Relaxed structures: amorphous SiO2/HfO2 with an oxide layer of 50% Mo and 50% Sr

Each slab has the added oxide between SiO2 below and HfO2 above. Learned potentials melted, quenched and relaxed it. DFT then relaxed only its middle, for up to 12 steps.

A slab (Hf24Mo4O112Si24Sr4), relaxed in r2SCAN:
168
Lattice="10.5 0 0 0 10.5 0 0 0 30" pbc="T T F"
O 4.976 3.59 5.295
O 7.311 4.863 5.346
O 5.118 6.359 5.355
O 6.064 8.851 5.407
O 5.819 0.955 5.496
O 8.28 0.032 5.628
O 8.697 2.614 5.601
O 0.345 1.408 5.674
O 3.318 1.573 5.773
Si 5.746 4.946 5.811
Si 4.845 2.131 6.047
O 3.46 8.271 6.01
Si 6.719 10.214 6.032
O 9.864 5.05 6.104
Si 5.002 7.804 6.085
Si 9.296 1.217 6.177
Si 8.514 4.124 6.159
Si 1.825 1.175 6.351
O 1.703 10.051 6.357
O 1.164 7.209 6.562
Si 2.095 8.552 6.837
Si 0.31 5.913 7.136
O 5.679 4.941 7.444
O 1.847 2.175 7.639
O 5.481 2.404 7.557
O 7.958 3.794 7.655
O 5.318 7.782 7.685
O 6.62 9.999 7.669
O 9.252 0.925 7.807
O 1.253 4.799 7.868
Si 6.4 3.652 8.128
O 9.771 6.56 8.162
O 2.117 8.838 8.435
Si 1.799 3.466 8.618
Si 5.643 9.071 8.618
O 8.858 8.914 8.836
Si 8.44 10.427 8.781
O 4.357 10.012 8.936
O 3.291 3.751 9.178
Si 9.473 7.521 9.481
O 0.689 3.141 9.704
O 6 3.578 9.684
Si 3.037 9.308 9.699
O 6.361 8.484 9.895
O 8.035 0.652 10.12
Si 4.462 3.404 10.257
O 2.34 0.145 10.353
O 8.304 6.9 10.399
O 0.18 8.009 10.468
O 3.405 8.086 10.598
O 4.237 1.931 10.868
Si 6.978 7.606 11.162
Si 0.508 3.117 11.323
O 4.318 4.534 11.405
Si 2.901 1.192 11.457
O 9.667 2.216 11.536
Si 8.765 0.891 11.627
O 6.271 6.213 11.687
Sr 2.161 6.465 11.819
O 1.807 2.302 11.851
O 0.435 4.585 11.904
O 9.655 10.07 11.864
Si 10.487 8.673 12.059
O 7.199 8.601 12.334
Si 5.551 4.951 12.42
O 6.649 3.745 12.576
O 1.503 9.056 12.586
O 7.593 1.237 12.687
O 3.258 0.443 12.837
O 10.048 7.451 12.924
Sr 8.956 5.38 13.1
Si 7.226 2.587 13.649
O 3.332 7.303 13.742
Si 2.22 10.025 13.718
O 4.871 5.203 13.816
Sr 6.339 9.831 14.164
O 0.907 0.268 14.386
O 8.47 3.236 14.371
O 6.112 1.957 14.636
O 5.803 7.486 14.941
O 3.142 9.548 14.922
Mo 4.239 6.645 15.038
O 8.662 9.927 15.013
O 0.718 3.272 15.215
O 8.194 6.096 15.328
O 2.69 5.281 15.359
O 3.539 2.539 15.706
Mo 10.238 10.105 15.714
Mo 2.206 3.703 15.972
O 5.446 5.287 16.292
O 0.297 8.601 16.312
O 5.205 0.07 16.515
Hf 5.325 2.002 16.545
Mo 6.96 6.234 16.54
O 3.633 7.454 16.576
Sr 9.199 3.282 16.762
Hf 3.571 9.507 16.906
O 10.057 0.774 17.045
O 6.903 2.865 17.302
O 2.133 0.169 17.433
O 6.696 7.825 17.369
O 1.881 3.812 17.694
O 7.604 5.281 17.891
O 10.332 5.69 18.547
O 4.718 2.554 18.598
O 4.497 9.203 18.822
O 9.902 9.256 18.905
Hf 0.795 0.334 18.962
O 10.477 2.354 19.042
Hf 6.25 3.958 18.95
O 5.167 5.787 19.122
Hf 5.798 7.727 19.226
Hf 0.459 7.464 19.3
Hf 0.859 4.297 19.527
O 1.872 8.949 19.541
O 2.008 6.179 19.857
O 7.71 3.46 20.017
O 2.486 0.855 20.096
O 7.881 0.616 20.284
O 7.326 8.116 20.251
Hf 3.913 2.219 20.483
O 2.622 3.811 20.456
Hf 9.075 2.191 20.609
Hf 3.737 5.574 20.613
Hf 8.781 9.415 20.611
Hf 3.492 9.532 20.582
O 5.104 3.947 20.945
O 4.518 7.589 20.926
O 10.367 0.447 20.988
O 10.189 7.672 21.027
O 4.857 0.497 21.053
O 10.289 3.903 21.103
O 3.77 2.263 22.691
O 9.021 2.259 22.69
O 3.773 5.756 22.686
O 9.02 5.761 22.686
O 3.77 9.272 22.683
O 9.019 9.271 22.682
O 1.046 2.261 22.889
O 6.296 2.258 22.88
O 1.043 5.758 22.883
O 6.294 5.754 22.886
O 1.043 9.262 22.879
O 6.293 9.257 22.883
Hf 5.177 0.508 23.172
Hf 10.427 0.511 23.174
Hf 5.178 4.005 23.177
Hf 10.429 4.008 23.177
Hf 5.183 7.506 23.173
Hf 10.43 7.511 23.17
Hf 2.514 2.259 24.277
Hf 7.761 2.255 24.272
Hf 2.515 5.758 24.268
Hf 7.765 5.755 24.271
Hf 2.514 9.263 24.267
Hf 7.766 9.26 24.268
O 3.803 0.511 24.645
O 9.052 0.507 24.647
O 3.805 4.01 24.649
O 9.053 4.01 24.645
O 3.807 7.512 24.638
O 9.057 7.512 24.639
O 1.361 0.508 24.701
O 6.61 0.508 24.697
O 1.365 4.012 24.703
O 6.613 4.003 24.701
O 1.368 7.511 24.691
O 6.618 7.506 24.698

A slab (Hf24Mo4O112Si24Sr4), relaxed in r2SCAN:
168
Lattice="10.5 0 0 0 10.5 0 0 0 31" pbc="T T F"
O 4.485 0.013 5.247
O 4.401 7.62 5.31
O 4.502 2.638 5.794
Si 3.951 9.093 5.846
O 2.312 8.982 5.887
O 3.802 5.15 5.989
Si 5.057 1.201 6.244
O 6.688 1.162 6.409
O 2.048 3.235 6.622
Si 3.596 3.694 6.638
Si 4.222 6.594 6.591
O 0.42 6.954 7.024
Si 1.615 8.083 7.097
O 10.227 4.294 7.247
O 8.996 0.065 7.296
O 5.656 6.439 7.333
O 4.698 9.013 7.31
O 8.428 6.353 7.523
O 2.917 7.122 7.505
Si 7.608 0.792 7.725
Si 0.862 3.185 7.722
O 4.47 0.941 7.761
Si 9.959 5.845 7.763
O 0.477 1.61 7.905
O 0.916 9.347 7.897
Si 10.395 0.1 8.158
O 4.059 3.789 8.185
Si 6.963 6.134 8.225
O 6.933 4.547 8.516
Si 5.059 10.08 8.458
O 8.03 2.126 8.597
O 6.671 10.283 8.624
O 1.39 3.783 9.148
Si 7.154 3.228 9.413
O 10.233 5.952 9.381
O 6.842 7.148 9.48
O 10.015 0.3 9.734
Si 4.134 3.337 9.733
O 5.672 2.784 9.893
O 4.43 9.954 9.904
O 3.377 1.964 10.44
O 8.996 8.583 10.373
O 8.091 3.38 10.693
O 3.816 4.607 10.693
Si 7.777 7.58 10.72
Si 4.033 0.571 11.024
Sr 0.809 2.347 11.039
Si 10.041 5.907 10.974
Si 9.381 10.027 11.04
O 8.48 6.252 11.271
O 3.694 7.314 11.286
O 7.875 0.082 11.507
O 10.049 4.47 11.779
Si 3.844 5.758 11.844
O 0.592 6.84 11.761
O 2.933 10.119 11.788
O 6.868 8.249 11.852
O 5.323 0.828 11.976
Si 8.592 3.731 12.171
O 10.441 10.269 12.161
Si 3.48 8.605 12.275
O 5.232 5.649 12.63
Mo 6.474 9.923 12.578
O 9.194 2.44 12.924
O 2.572 5.56 12.871
O 7.394 4.3 13.014
O 4.864 8.97 13.008
Si 1.444 6.731 13.156
O 2.289 8.154 13.279
Si 6.144 4.968 13.801
O 8.826 7.638 13.807
O 1.081 2.409 13.979
O 7.13 10.13 14.117
Sr 1.253 10.372 14.087
Si 10.016 2.406 14.366
O 0.609 6.602 14.495
O 3.824 0.298 14.551
O 5.246 3.997 14.752
O 6.763 5.94 14.91
O 9.642 0.997 15.064
O 9.483 3.648 15.271
Mo 9.461 7.496 15.355
Sr 2.926 3.13 15.707
O 10.481 9 15.765
Mo 3.785 10.399 16.23
O 8.073 8.428 16.302
O 7.108 1.344 16.35
O 9.486 6 16.417
O 2.789 8.866 16.435
Hf 8.586 10.411 16.39
Hf 5.943 5.015 16.545
O 2.114 0.756 16.578
Si 9.292 4.382 16.715
O 5.358 9.705 16.901
O 4.516 1.573 16.981
O 4.086 4.622 17.168
O 5.681 6.824 17.159
O 7.767 4.357 17.291
Hf 1.207 9.571 17.624
O 9.998 0.179 17.839
O 10.38 3.84 17.752
Mo 6.193 1.369 17.933
Hf 6.436 8.296 18.092
O 7.478 10.273 18.21
O 5.752 3.125 18.449
O 0.533 7.947 18.56
O 7.843 2.093 18.822
O 2.17 5.235 18.912
O 2.824 2.578 19.081
Hf 3.906 4.226 19.122
O 7.998 7.708 19.101
O 2.467 9.962 19.094
O 5.273 0.558 19.41
Hf 7.424 3.995 19.628
Hf 0.535 4.395 19.635
O 5.979 5.418 19.625
Hf 9.124 0.679 19.69
O 5.252 8.231 19.782
O 9.107 5.167 19.89
Sr 2.607 7.467 19.908
Hf 9.682 7.508 20
Hf 3.197 0.999 20.206
O 9.973 2.292 20.517
O 10.14 9.484 20.748
O 7.699 0.202 20.821
O 0.643 6.239 20.829
O 3.864 5.228 20.978
Hf 5.984 9.865 21.101
Hf 5.401 6.603 21.243
O 6.806 3.2 21.257
O 1.437 3.725 21.311
O 4.146 2.49 21.507
O 1.727 0.86 21.581
O 4.126 10.364 21.769
O 6.677 8.19 21.883
O 9.32 7.477 22.053
O 3.806 7.519 22.264
Hf 0.403 2.308 22.382
Hf 3.088 4.034 22.531
Hf 5.775 2.382 22.825
Hf 0.071 5.857 22.831
O 6.406 5.953 22.857
Hf 10.356 9.281 22.851
O 6.579 0.226 22.983
O 2.034 5.597 23.128
Hf 2.937 0.505 23.363
O 10.127 3.93 23.409
Hf 7.8 7.549 23.444
O 10.086 0.762 23.505
O 2.185 2.434 23.535
O 4.819 4.058 23.637
O 7.607 2.637 23.701
O 1.652 9.561 23.666
O 0.565 7.471 23.914
Hf 2.657 7.629 23.918
O 8.742 9.228 24.061
O 4.654 1.248 24.187
O 8.863 5.971 24.15
Hf 8.375 0.886 24.621
O 3.774 9.362 24.618
Hf 5.693 9.813 24.6
Hf 5.461 5.771 24.66
Hf 8.499 4.013 24.835
O 6.259 7.841 24.77
O 3.707 6.502 25.162
O 6.845 4.772 25.634
O 9.098 2.358 25.74
O 6.933 0.194 25.791

A slab (Hf24Mo4O112Si24Sr4), relaxed in r2SCAN:
168
Lattice="10.5 0 0 0 10.5 0 0 0 30" pbc="T T F"
O 0.985 2.749 5.311
O 1.237 5.369 5.437
O 4.037 5.784 5.508
O 2.121 0.061 5.684
O 10.129 0.573 5.685
O 2.299 7.861 5.662
O 9.185 4.072 5.893
Si 1.067 1.28 6.02
Si 0.334 4.105 6.008
O 6.572 4.59 5.996
Si 2.515 6.272 5.985
O 8.583 8.67 5.99
O 7.373 2.01 6.072
O 6.233 7.219 6.056
Si 5.492 5.781 6.322
Si 7.741 3.559 6.524
O 6.373 9.893 6.529
Si 1.964 9.177 6.559
Si 9.562 9.841 6.598
Si 7.108 8.425 6.689
Si 7.122 0.737 7.088
O 0.416 9.106 7.109
O 8.574 0.166 7.615
O 1.441 1.63 7.589
O 0.587 4.054 7.608
O 2.531 6.176 7.603
O 5.068 5.57 7.883
O 2.905 9.26 7.886
O 7.752 3.458 8.18
O 3.155 3.699 8.153
O 7.347 8.009 8.248
O 6.284 1.317 8.344
Si 1.657 3.068 8.325
Si 3.575 5.255 8.437
O 3.638 1.337 8.637
Si 3.271 10.286 9.14
Sr 0.562 6.403 9.347
Si 5.081 1.308 9.385
Si 7.29 2.922 9.684
O 1.147 3.027 9.853
O 3.13 5.607 9.928
Si 7.437 7.975 9.902
O 0.446 8.454 9.883
O 4.794 10.256 9.883
O 8.22 1.642 10.005
O 5.702 2.585 10.185
O 8.531 6.732 10.195
O 2.141 10.407 10.216
O 6.014 7.491 10.481
O 7.865 9.457 10.486
O 7.627 4.219 10.564
O 10.205 0.205 10.877
Si 8.63 0.358 10.925
Si 0.878 9.594 10.866
O 10.15 4.819 11.028
Si 8.574 5.371 11.146
Si 0.739 3.574 11.351
Si 3.003 5.542 11.604
O 3.808 8.391 11.739
O 2.166 4.165 11.893
Si 5.156 7.463 11.907
O 1.948 6.692 11.996
O 4.516 5.895 12.062
O 0.024 2.523 12.313
O 8.284 0.905 12.424
O 1.323 9.155 12.357
O 8.122 5.751 12.606
Si 2.51 8.113 12.755
O 6.026 8.008 13.085
Si 9.258 1.996 13.273
O 4.987 2.581 13.362
O 8.346 3.312 13.448
Sr 5.841 0.04 13.451
Si 8.089 4.824 13.971
O 3.296 10.378 14.083
O 2.923 7.757 14.243
O 6.543 4.881 14.534
O 9.736 1.293 14.604
Mo 5.076 3.678 14.697
O 8.263 9.322 14.669
O 3.723 4.773 14.812
O 9.121 5.442 14.971
O 7.187 1.271 15.448
Sr 5.649 7.358 15.409
O 5.34 9.752 15.553
Mo 3.294 9.762 15.742
Mo 8.65 0.068 15.759
O 5.125 2.768 16.167
Sr 2.198 6.359 16.231
O 1.673 9.269 16.288
O 3.62 0.653 16.802
O 0.097 7.138 16.806
O 7.487 7.519 16.821
O 10.017 10.069 16.762
Hf 5.773 0.754 16.934
Hf 8.847 6.15 16.877
O 3.86 8.194 16.879
O 0.411 4.081 17.341
O 7.565 10.191 17.331
O 7.842 4.488 17.424
Hf 0.508 8.709 18.046
O 5.365 9.984 18.516
O 1.708 1.925 18.613
O 6.11 1.982 18.585
O 9.282 1.967 18.687
O 2.127 7.204 18.67
Mo 0.439 3.172 18.808
O 8.955 7.069 18.769
Hf 7.431 8.549 18.79
O 5.659 7.453 18.907
Hf 7.644 3.32 18.975
Hf 3.827 8.609 19.015
O 1.989 9.739 19.035
O 9.592 9.513 19.289
O 9.451 4.167 19.753
O 3.976 5.06 19.782
O 1.411 4.235 19.889
Hf 5.618 0.761 20.247
O 7.076 4.816 20.166
O 7.279 10.025 20.247
Hf 9.051 0.659 20.311
Hf 2.332 0.831 20.317
Hf 2.253 6.016 20.295
Hf 5.533 6.052 20.348
Hf 9.023 6.007 20.431
O 3.964 10.019 20.522
O 0.389 1.612 20.8
O 3.904 2 20.767
O 7.454 2.006 20.793
O 0.35 6.88 20.816
O 7.429 7.311 20.825
O 3.811 7.383 20.813
O 2.126 0.774 22.459
O 5.635 0.777 22.457
O 9.136 0.776 22.453
O 2.124 6.026 22.461
O 5.633 6.03 22.457
O 9.131 6.03 22.464
O 5.631 3.301 22.649
O 5.638 8.554 22.648
O 2.129 3.298 22.659
O 9.13 3.304 22.651
O 2.139 8.551 22.656
O 9.141 8.552 22.656
Hf 0.378 2.183 22.942
Hf 3.881 2.186 22.945
Hf 7.383 2.186 22.938
Hf 0.388 7.434 22.95
Hf 3.888 7.437 22.943
Hf 7.387 7.437 22.944
Hf 2.129 4.769 24.045
Hf 5.633 4.771 24.039
Hf 9.13 4.77 24.044
Hf 2.139 10.019 24.045
Hf 5.64 10.019 24.04
Hf 9.141 10.022 24.04
O 0.382 0.808 24.414
O 3.884 0.81 24.413
O 7.392 0.81 24.408
O 0.382 6.059 24.421
O 3.88 6.061 24.411
O 7.379 6.062 24.416
O 0.376 3.617 24.471
O 3.884 3.621 24.47
O 7.379 3.62 24.467
O 0.392 8.867 24.477
O 3.894 8.869 24.471
O 7.387 8.87 24.469

A slab (Hf24Mo4O112Si24Sr4), relaxed in r2SCAN:
168
Lattice="10.5 0 0 0 10.5 0 0 0 30" pbc="T T F"
O 5.09 1.649 5.427
O 2.459 2.173 5.443
O 3.092 10.142 5.41
O 7.808 2.2 5.692
O 2.63 7.328 5.717
Si 3.602 1.123 5.912
O 10.441 2.784 6.007
O 6.095 4.151 5.954
Si 6.279 2.517 6.144
O 2.141 4.635 6.1
O 9.418 0.23 6.17
O 0.182 6.115 6.162
Si 1.507 3.139 6.339
Si 3.26 8.761 6.26
Si 9.194 1.832 6.469
Si 1.749 6.162 6.493
O 4.846 8.746 6.484
O 8.343 5.433 6.599
O 9.32 8.074 6.727
Si 6.777 5.261 6.944
O 6.265 6.781 6.899
O 7.219 9.412 7.022
Si 9.443 6.507 7.098
Si 8.832 9.543 7.123
Si 6.088 8.315 7.39
O 3.617 1.126 7.543
O 6.202 2.205 7.743
O 2.619 8.9 7.738
O 1.699 2.822 7.934
O 8.988 1.961 8.093
O 1.749 6.509 8.1
O 6.53 4.688 8.444
Si 3.077 2.262 8.57
O 9.324 9.931 8.622
O 4.138 3.494 8.671
O 9.465 6.393 8.73
Si 5.746 3.326 8.821
Si 2.61 7.685 8.812
O 5.972 8.357 9.022
O 3.969 6.852 9.126
Si 9.086 0.891 9.313
O 7.597 0.788 9.932
O 2.93 1.554 10.011
Si 9.655 5.648 10.148
Si 5.155 7.417 10.086
O 0.396 4.714 10.24
O 2.124 8.316 10.234
O 6.004 2.968 10.342
O 10.109 1.289 10.487
O 8.233 4.912 10.631
O 5.2 0.261 10.722
O 5.99 6.237 10.81
Si 6.752 0.336 11.186
Si 3.787 0.921 11.203
O 9.742 6.891 11.266
O 4.47 8.191 11.328
Si 7.075 5.388 11.631
Si 2.911 8.595 11.659
Si 5.81 2.758 11.911
O 7.437 9.542 11.896
O 3.006 10.239 11.976
Si 10.3 1.638 12.098
O 4.268 2.203 12.202
O 6.769 1.527 12.346
Sr 1.261 4.325 12.276
O 1.343 1.839 12.507
O 6.318 4.173 12.521
O 9.558 2.973 12.599
O 9.658 0.292 12.841
Si 9.314 6.802 12.809
O 7.792 6.162 12.884
O 2.269 7.883 12.909
Si 8.525 9.715 13.109
O 9.271 8.309 13.467
O 10.266 5.923 13.753
Sr 2.748 1.263 14.367
Sr 8.528 3.896 14.416
O 7.605 10.112 14.409
O 2.207 3.981 14.605
O 5.998 7.734 14.787
O 4.59 10.133 14.784
Sr 1.158 7.683 14.886
Mo 6.093 9.364 15.208
O 9.992 1.512 15.463
O 4.737 2.602 15.475
O 6.155 4.917 15.809
O 1.364 10.042 15.985
O 10.394 4.306 16.069
Mo 1.588 4.136 16.218
Mo 5.669 3.495 16.622
O 2.268 5.826 16.641
Mo 10.476 0.451 16.704
O 1.993 2.385 16.725
O 7.223 2.553 16.754
O 9.225 9.713 16.921
O 6.397 9.481 16.966
O 4.259 3.654 17.995
O 9.68 1.463 18.195
O 1.378 0.512 18.459
O 3.949 0.592 18.479
O 1.601 4.197 18.534
O 9.176 4.276 18.54
O 9.078 7.5 18.474
O 1.327 7.816 18.514
O 3.836 7.78 18.457
Hf 7.756 9.184 18.502
O 6.642 4.243 18.554
O 6.603 7.442 18.56
Hf 2.719 2.273 18.716
Hf 2.536 6.157 18.674
O 7.037 0.678 18.803
Hf 7.98 2.522 18.8
Hf 2.738 9.434 18.945
Hf 7.963 5.891 19.022
O 4.1 5.77 19.948
O 9.373 9.584 19.88
Hf 5.388 0.635 20.017
Hf 10.492 0.772 20.035
Hf 5.249 4.092 20.042
Hf 0.062 4.191 20.021
Hf 5.243 7.619 20.014
Hf 10.443 7.758 20.001
O 4.126 2.405 20.239
O 1.433 2.387 20.383
O 9.356 2.475 20.399
O 9.387 5.939 20.44
O 1.385 5.995 20.4
O 6.64 9.282 20.39
O 4.148 9.419 20.372
O 6.65 2.491 20.478
O 1.391 9.45 20.513
O 6.605 5.877 20.56
O 0.252 0.679 22.137
O 5.502 0.673 22.149
O 0.247 4.174 22.138
O 0.249 7.676 22.139
O 5.497 4.168 22.151
O 5.499 7.664 22.151
O 2.781 0.673 22.333
O 8.03 0.671 22.343
O 2.777 4.177 22.335
O 2.779 7.676 22.335
O 8.027 7.671 22.346
O 8.024 4.168 22.351
Hf 1.664 2.424 22.616
Hf 6.913 2.419 22.638
Hf 1.663 5.926 22.619
Hf 6.913 5.92 22.637
Hf 1.664 9.425 22.619
Hf 6.916 9.421 22.633
Hf 4.247 0.672 23.73
Hf 9.505 0.672 23.728
Hf 4.246 4.173 23.732
Hf 9.505 4.17 23.73
Hf 4.246 7.672 23.732
Hf 9.503 7.672 23.729
O 0.3 2.425 24.095
O 3.1 2.424 24.146
O 5.543 2.419 24.11
O 0.299 5.923 24.096
O 5.544 5.917 24.11
O 0.298 9.427 24.094
O 5.542 9.421 24.1
O 8.357 2.418 24.163
O 3.1 5.926 24.151
O 8.359 5.923 24.159
O 3.1 9.424 24.154
O 8.357 9.423 24.159

A slab (Hf24Mo4O112Si24Sr4), relaxed in r2SCAN:
168
Lattice="10.5 0 0 0 10.5 0 0 0 30" pbc="T T F"
O 4.387 8.602 5.214
O 2.157 7.042 5.354
O 7.006 9.18 5.379
O 1.742 9.541 5.432
O 4.971 0.527 5.624
O 9.665 8.575 5.641
Si 2.89 8.423 5.789
Si 5.517 9.542 5.93
O 10.315 5.756 6.033
O 5.868 2.868 6.068
O 2.182 4.626 6.093
O 7.888 6.806 6.137
O 10.125 0.453 6.161
O 8.047 4.34 6.238
Si 8.16 8.385 6.212
Si 1.388 6 6.331
Si 0.329 9.527 6.251
O 3.144 2.26 6.377
Si 4.702 1.822 6.535
O 0.4 2.81 6.552
Si 8.85 5.644 6.702
Si 1.938 3.24 6.856
Si 7.188 3.207 6.96
Si 9.874 1.693 7.133
O 8.286 2.009 7.116
O 3.113 8.473 7.406
O 5.635 9.435 7.544
O 8.072 8.752 7.807
O 0.643 9.047 7.789
O 1.496 6.551 7.862
O 4.987 1.571 8.128
O 8.966 5.626 8.326
Si 1.843 8.073 8.33
O 1.97 3.516 8.441
O 6.578 3.609 8.43
O 10.328 1.296 8.618
Si 6.776 9.222 8.671
O 7.018 0.349 9.097
Si 6.211 1.867 9.19
Si 8.856 5.924 9.873
O 2.28 7.95 9.874
Si 2.117 3.709 10.012
O 6.208 8.468 9.967
Si 10.489 1.344 10.196
O 1.885 5.295 10.224
O 7.385 6.299 10.39
O 9.88 7.098 10.387
O 0.548 2.933 10.613
O 1.196 0.429 10.742
O 6.081 2.225 10.705
O 9.208 4.611 10.724
Si 2.519 6.652 10.822
O 3.163 3.011 10.889
O 9.162 1.147 11.103
Si 6.899 7.635 11.159
O 4.031 6.412 11.322
Si 10.147 3.843 11.72
O 8.161 8.475 11.749
Si 9.639 7.865 11.816
O 0.171 9.02 12.085
O 1.737 6.993 12.183
Si 1.055 10.332 12.263
Sr 4.839 3.072 12.416
O 6.101 7.254 12.478
O 0.731 4.609 12.609
Si 9.119 1.374 12.772
O 9.256 3.037 12.78
Si 4.665 6.603 12.846
O 2.48 10.056 12.949
O 9.822 6.77 13.043
Si 0.818 6.124 13.141
O 0.129 0.826 13.154
O 3.928 7.864 13.605
O 4.711 5.273 13.698
O 8 1.096 13.839
O 1.505 6.14 14.584
Mo 3.259 9.298 14.556
O 3.489 2.788 14.694
O 0.67 2.853 14.925
O 4.695 10.034 15.143
O 2.094 0.363 15.373
Sr 8.904 3.555 15.358
Mo 2.098 2.124 15.552
O 7.077 5.38 15.708
O 2.483 8.361 15.772
O 7.244 8.305 15.878
Sr 7.076 0.405 16.083
Sr 4.598 4.365 16.329
Mo 0.815 6.678 16.252
O 10.277 8.016 16.282
O 10.276 5.31 16.461
Mo 7.117 6.815 16.73
O 8.861 1.91 16.991
O 5.612 2.26 17.003
O 2.233 2.691 17.253
O 1.976 6.636 17.634
O 5.524 6.757 17.609
O 8.454 6.622 17.887
O 7.184 0.717 18.805
Hf 8.982 2.023 18.882
Hf 5.537 2.12 18.918
O 4.121 3.793 18.946
O 0.394 1.029 19.002
O 3.652 1.195 19.12
O 7.313 3.364 19.123
O 0.081 3.527 19.122
O 0.215 8.869 19.142
O 3.744 8.943 19.122
Hf 1.917 2.294 19.308
O 7.206 8.444 19.342
Hf 2.002 7.782 19.369
Hf 5.277 7.601 19.569
Hf 9.183 7.555 19.603
O 0.546 6.484 19.978
O 3.443 6.549 20.062
O 5.816 5.874 20.41
O 8.951 0.738 20.646
O 8.743 5.876 20.582
Hf 7.22 10.13 20.593
O 5.543 0.765 20.745
Hf 0.053 4.693 20.702
Hf 3.979 4.721 20.653
Hf 0.258 10.276 20.675
Hf 3.731 10.336 20.692
Hf 7.268 4.494 20.754
O 2.042 3.783 20.941
O 1.964 0.952 20.966
O 1.985 8.86 21.144
O 5.509 3.45 21.222
O 5.413 8.771 21.199
O 9.041 8.766 21.201
O 9.001 3.439 21.253
O 0.246 4.705 22.843
O 3.746 4.706 22.845
O 7.248 4.702 22.844
O 0.254 9.956 22.839
O 3.753 9.951 22.84
O 7.248 9.954 22.842
O 0.247 2.18 23.037
O 3.75 2.177 23.03
O 7.245 2.177 23.035
O 0.244 7.428 23.038
O 3.747 7.426 23.041
O 7.251 7.424 23.032
Hf 1.998 3.295 23.323
Hf 5.496 3.297 23.325
Hf 8.996 3.294 23.325
Hf 1.997 8.542 23.323
Hf 5.5 8.543 23.324
Hf 8.997 8.544 23.323
Hf 0.249 0.707 24.423
Hf 3.75 0.707 24.422
Hf 7.246 0.709 24.426
Hf 0.242 5.957 24.428
Hf 3.744 5.956 24.43
Hf 7.248 5.958 24.427
O 2.001 1.853 24.847
O 1.995 4.661 24.799
O 5.494 4.664 24.8
O 8.995 4.665 24.799
O 2.002 9.911 24.794
O 5.501 9.914 24.796
O 9.001 9.917 24.791
O 5.495 1.858 24.853
O 8.995 1.857 24.852
O 1.991 7.103 24.853
O 5.5 7.106 24.851
O 8.993 7.109 24.858
